Relaxed structures: Fm-3m LiI(111) on F-43m InP(111)A

4 cells of LiI(111) on 4 of InP(111)A, with [1-10] along [10-1]; the film is strained by −1.4% and −1.4% in the plane and +0.8% along its normal. The learned potential PET-MAD placed the film on the substrate, for up to three pairs of terminations. DFT then relaxed up to 6 Å on each side of the interface, with the rest of the substrate held and the rest of the film rigid, and the same atoms of each slab alone.

The interface (24 I, 28 In, 24 Li and 28 P atoms), relaxed in r2SCAN+rVV10:
104
Lattice="8.3241 0 0 4.162 7.2089 0 0 0 57.6" pbc="T T F"
P 8.28 2.431 6.648
P 6.242 5.951 6.647
P 4.209 2.432 6.651
In 0.385 0.223 7.749
In 3.786 0.215 7.741
In 2.081 3.165 7.747
In 6.245 3.604 7.723
P 6.245 3.603 10.285
P 10.407 3.626 10.258
P 8.344 7.197 10.257
P 12.468 7.197 10.258
In 2.082 1.201 11.124
In 6.243 1.217 11.108
In 4.178 4.798 11.108
In 8.311 4.798 11.108
P 2.081 1.202 13.664
P 6.243 1.202 13.664
P 4.162 4.806 13.664
P 8.324 4.806 13.664
In 4.162 2.403 14.514
In 8.324 2.403 14.514
In 6.243 6.007 14.514
In 10.405 6.007 14.514
P 4.162 2.403 17.062
P 8.324 2.403 17.062
P 6.243 6.007 17.062
P 10.405 6.007 17.062
In 0 0 17.912
In 4.162 0 17.912
In 2.081 3.604 17.912
In 6.243 3.604 17.912
P 0 0 20.461
P 4.162 0 20.461
P 2.081 3.604 20.461
P 6.243 3.604 20.461
In 2.081 1.202 21.31
In 6.243 1.202 21.31
In 4.162 4.806 21.31
In 8.324 4.806 21.31
P 2.081 1.202 23.859
P 6.243 1.202 23.859
P 4.162 4.806 23.859
P 8.324 4.806 23.859
In 8.329 2.402 24.62
In 10.407 5.999 24.593
In 4.15 2.405 24.692
In 6.252 6.02 24.912
P 8.271 2.333 27.128
P 10.439 6.001 27.093
P 4.105 2.406 27.249
P 6.308 6.011 27.612
In 10.295 3.62 27.765
In 8.176 0.023 28.252
In 4.419 0.072 28.262
In 6.23 3.384 28.276
P 6.34 1.034 29.975
I 8.955 4.289 30.458
I 4.56 4.646 30.651
Li 12.165 7.159 31.719
Li 6.623 2.991 31.757
Li 9.112 6.92 31.922
Li 2.617 3.445 32.315
I 8.843 1.956 33.629
I 4.67 2.044 33.729
I 6.874 5.673 33.711
I 10.921 5.74 33.866
Li 2.618 0.772 35.403
Li 4.822 4.531 35.395
Li 8.785 4.512 35.431
Li 6.793 0.913 35.533
I 2.628 3.282 37.201
I 6.79 3.282 37.201
I 4.709 6.886 37.201
I 8.871 6.886 37.201
Li 4.709 2.08 38.938
Li 8.871 2.08 38.938
Li 6.79 5.685 38.938
Li 10.952 5.685 38.938
I 2.628 0.879 40.675
I 6.79 0.879 40.675
I 4.709 4.483 40.675
I 8.871 4.483 40.675
Li 2.628 3.282 42.412
Li 6.79 3.282 42.412
Li 4.709 6.886 42.412
Li 8.871 6.886 42.412
I 4.709 2.08 44.149
I 8.871 2.08 44.149
I 6.79 5.685 44.149
I 10.952 5.685 44.149
Li 2.627 0.969 45.839
Li 6.789 0.969 45.839
Li 4.705 4.391 45.953
Li 8.867 4.391 45.953
I 4.712 6.886 47.412
I 8.874 6.886 47.412
I 2.623 3.289 47.781
I 6.785 3.289 47.781
Li 6.796 5.859 48.986
Li 10.959 5.859 48.986
Li 4.723 1.408 49.658
Li 8.886 1.408 49.658
I 2.639 0.373 51.041
I 6.801 0.373 51.041

The strained slab of Fm-3m LiI(111) alone (24 I and 24 Li atoms), relaxed in r2SCAN+rVV10:
48
Lattice="8.3241 0 0 4.162 7.2089 0 0 0 34.56" pbc="T T F"
I 8.922 5.125 6.899
I 4.751 4.793 6.968
Li 2.57 3.928 8.323
Li 6.935 3.951 8.302
Li 4.731 6.641 8.93
Li 8.897 6.78 9.006
I 8.888 2.071 10.098
I 4.72 2.073 10.278
I 6.81 5.685 10.552
I 10.973 5.691 10.552
Li 2.67 0.972 12.029
Li 6.805 0.984 12.018
Li 4.734 4.406 12.129
Li 8.896 4.411 12.131
I 2.642 3.288 13.82
I 6.804 3.288 13.82
I 4.723 6.892 13.82
I 8.885 6.892 13.82
Li 4.723 2.086 15.557
Li 8.885 2.086 15.557
Li 6.804 5.691 15.557
Li 10.966 5.691 15.557
I 2.642 0.885 17.294
I 6.804 0.885 17.294
I 4.723 4.489 17.294
I 8.885 4.489 17.294
Li 2.642 3.288 19.031
Li 6.804 3.288 19.031
Li 4.723 6.892 19.031
Li 8.885 6.892 19.031
I 4.723 2.086 20.769
I 8.885 2.086 20.769
I 6.804 5.691 20.769
I 10.966 5.691 20.769
Li 2.641 0.974 22.459
Li 6.803 0.974 22.459
Li 4.719 4.397 22.573
Li 8.881 4.397 22.573
I 4.726 6.892 24.032
I 8.888 6.892 24.032
I 2.637 3.295 24.4
I 6.799 3.295 24.4
Li 6.81 5.865 25.606
Li 10.972 5.865 25.606
Li 4.737 1.413 26.277
Li 8.899 1.413 26.277
I 2.653 0.379 27.661
I 6.815 0.379 27.661

The interface (24 I, 28 In, 24 Li and 28 P atoms), relaxed in r2SCAN+rVV10:
104
Lattice="8.3241 0 0 4.162 7.2089 0 0 0 57.6" pbc="T T F"
P 4.209 2.432 6.83
P 8.28 2.431 6.827
P 6.242 5.951 6.827
In 0.385 0.223 7.928
In 3.786 0.215 7.92
In 2.081 3.165 7.926
In 6.245 3.604 7.903
P 10.407 3.626 10.437
P 8.344 7.197 10.436
P 12.468 7.197 10.438
P 6.245 3.603 10.464
In 2.082 1.201 11.303
In 6.243 1.217 11.288
In 4.178 4.798 11.287
In 8.311 4.798 11.287
P 2.081 1.202 13.843
P 6.243 1.202 13.843
P 4.162 4.806 13.843
P 8.324 4.806 13.843
In 4.162 2.403 14.693
In 8.324 2.403 14.693
In 6.243 6.007 14.693
In 10.405 6.007 14.693
P 4.162 2.403 17.242
P 8.324 2.403 17.242
P 6.243 6.007 17.242
P 10.405 6.007 17.242
In 0 0 18.091
In 4.162 0 18.091
In 2.081 3.604 18.091
In 6.243 3.604 18.091
P 0 0 20.64
P 4.162 0 20.64
P 2.081 3.604 20.64
P 6.243 3.604 20.64
In 2.081 1.202 21.489
In 6.243 1.202 21.489
In 4.162 4.806 21.489
In 8.324 4.806 21.489
P 2.081 1.202 24.038
P 6.243 1.202 24.038
P 4.162 4.806 24.038
P 8.324 4.806 24.038
In 4.163 2.397 24.869
In 8.325 2.402 24.926
In 6.221 6.005 24.898
In 10.397 6.005 24.862
P 4.331 2.407 27.386
P 10.483 6.027 27.381
P 6.859 6.304 27.422
P 8.423 2.415 27.525
In 6.31 3.806 28.014
In 4.306 7.11 28.039
In 2.274 3.629 28.153
In 4.691 0.251 28.944
P 5.875 5.84 29.515
I 2.033 3.229 30.989
Li 2.224 0.47 31.157
Li 5.896 0.626 31.514
I 6.012 3.059 32.716
I 4.013 6.769 32.694
I 8.144 6.572 32.96
Li 7.892 1.819 34.418
Li 5.991 5.38 34.414
Li 4.203 1.766 34.479
Li 10.316 5.632 34.523
I 3.934 4.224 36.121
I 1.883 0.67 36.168
I 8.159 4.206 36.176
I 6.07 0.637 36.296
Li 1.896 3.039 37.929
Li 6.058 3.039 37.929
Li 3.977 6.643 37.929
Li 8.139 6.643 37.929
I 3.977 1.837 39.666
I 8.139 1.837 39.666
I 6.058 5.442 39.666
I 10.22 5.442 39.666
Li 1.896 0.636 41.403
Li 6.058 0.636 41.403
Li 3.977 4.24 41.403
Li 8.139 4.24 41.403
I 1.896 3.039 43.14
I 6.058 3.039 43.14
I 3.977 6.643 43.14
I 8.139 6.643 43.14
Li 3.977 1.837 44.877
Li 8.139 1.837 44.877
Li 6.058 5.442 44.877
Li 10.22 5.442 44.877
I 1.897 0.633 46.551
I 6.059 0.633 46.551
I 3.981 4.24 46.616
I 8.143 4.24 46.616
Li 3.973 6.724 48.225
Li 8.135 6.724 48.225
Li 1.897 2.94 48.416
Li 6.059 2.94 48.416
I 3.979 1.744 50.014
I 8.141 1.744 50.014
I 6.063 5.54 50.084
I 10.225 5.54 50.084
Li 3.986 4.169 50.863
Li 8.148 4.169 50.863

The strained slab of Fm-3m LiI(111) alone (24 I and 24 Li atoms), relaxed in r2SCAN+rVV10:
48
Lattice="8.3241 0 0 4.162 7.2089 0 0 0 32" pbc="T T F"
Li 1.871 0.685 6.543
Li 6.034 0.683 6.542
I 3.951 6.509 7.3
I 8.114 6.506 7.3
I 1.876 3.106 7.392
I 6.039 3.107 7.392
Li 3.958 1.946 9
Li 8.122 1.951 8.999
Li 6.033 5.361 9.166
Li 10.197 5.359 9.167
I 1.873 0.616 10.783
I 6.035 0.614 10.783
I 3.954 4.229 10.853
I 8.116 4.23 10.854
Li 1.876 3.027 12.524
Li 6.038 3.027 12.524
Li 3.957 6.632 12.524
Li 8.119 6.632 12.524
I 3.957 1.826 14.261
I 8.119 1.826 14.261
I 6.038 5.43 14.261
I 10.2 5.43 14.261
Li 1.876 0.624 15.998
Li 6.038 0.624 15.998
Li 3.957 4.229 15.998
Li 8.119 4.229 15.998
I 1.876 3.027 17.735
I 6.038 3.027 17.735
I 3.957 6.632 17.735
I 8.119 6.632 17.735
Li 3.957 1.826 19.472
Li 8.119 1.826 19.472
Li 6.038 5.43 19.472
Li 10.2 5.43 19.472
I 1.878 0.621 21.146
I 6.04 0.621 21.146
I 3.962 4.229 21.211
I 8.124 4.229 21.211
Li 3.953 6.713 22.82
Li 8.115 6.713 22.82
Li 1.877 2.928 23.011
Li 6.039 2.928 23.011
I 3.96 1.732 24.609
I 8.122 1.732 24.609
I 6.043 5.528 24.679
I 10.205 5.528 24.679
Li 3.966 4.157 25.458
Li 8.129 4.157 25.458
